Relaxed surfaces of HfZr2C3 (Immm)

Miller indices refer to the conventional cell with roughly a = 3.3 Å, b = 9.9 Å, c = 4.7 Å. A slab's termination, or an adsorbate's site, needn't be the most stable one. Unless it was free, the lattice is the bulk crystal's, which may come from another functional.

A (130) slab (15 C, 5 Hf and 10 Zr atoms), relaxed in r2SCAN:
30
Lattice="4.6892 0 0 -2.3446 7.031 0 0 0 24.4025" pbc="T T F"
C 0 0.018 7.546
C 2.345 2.343 7.531
C 0 4.667 7.527
Zr 2.345 0.008 7.584
Hf 0 2.341 7.624
Zr 2.345 4.682 7.588
C 2.345 0 9.836
C 0 2.33 9.835
Zr 2.345 2.344 9.88
Zr 0 4.69 9.872
C 2.345 4.701 9.851
Hf 2.345 7.028 9.869
Zr 2.345 0 12.198
Zr 0 2.343 12.205
C 2.345 2.358 12.215
C 0 4.687 12.201
Hf 2.345 4.687 12.201
C 2.345 7.016 12.188
Zr 0 0 14.523
Hf 2.345 2.347 14.533
Zr 0 4.685 14.53
C 2.345 0.014 14.568
C 0 2.344 14.566
C 2.345 4.674 14.552
Hf 2.345 0.003 16.779
Zr 0 2.336 16.818
Zr 2.345 4.693 16.814
C 0 0.001 16.872
C 2.345 2.326 16.857
C 0 4.708 16.875

A (001) slab (15 C, 5 Hf and 10 Zr atoms), relaxed in r2SCAN:
30
Lattice="3.3144 0 0 0 9.9436 0 0 0 24.3784" pbc="T T F"
C 0 0 7.527
C 0 3.341 7.519
C 0 6.603 7.519
Zr 1.657 1.663 7.574
Hf 1.657 4.972 7.613
Zr 1.657 8.281 7.574
C 1.657 1.639 9.823
C 1.657 4.972 9.837
C 1.657 8.305 9.823
Hf 0 0 9.857
Zr 0 3.31 9.865
Zr 0 6.633 9.865
C 0 0 12.189
Zr 1.657 1.655 12.189
C 0 3.333 12.189
Hf 1.657 4.972 12.189
C 0 6.611 12.189
Zr 1.657 8.288 12.189
Hf 0 0 14.522
Zr 0 3.31 14.514
C 1.657 4.972 14.541
Zr 0 6.633 14.514
C 1.657 1.639 14.555
C 1.657 8.305 14.555
Zr 1.657 1.663 16.805
Hf 1.657 4.972 16.766
Zr 1.657 8.281 16.805
C 0 0 16.852
C 0 3.341 16.859
C 0 6.603 16.859
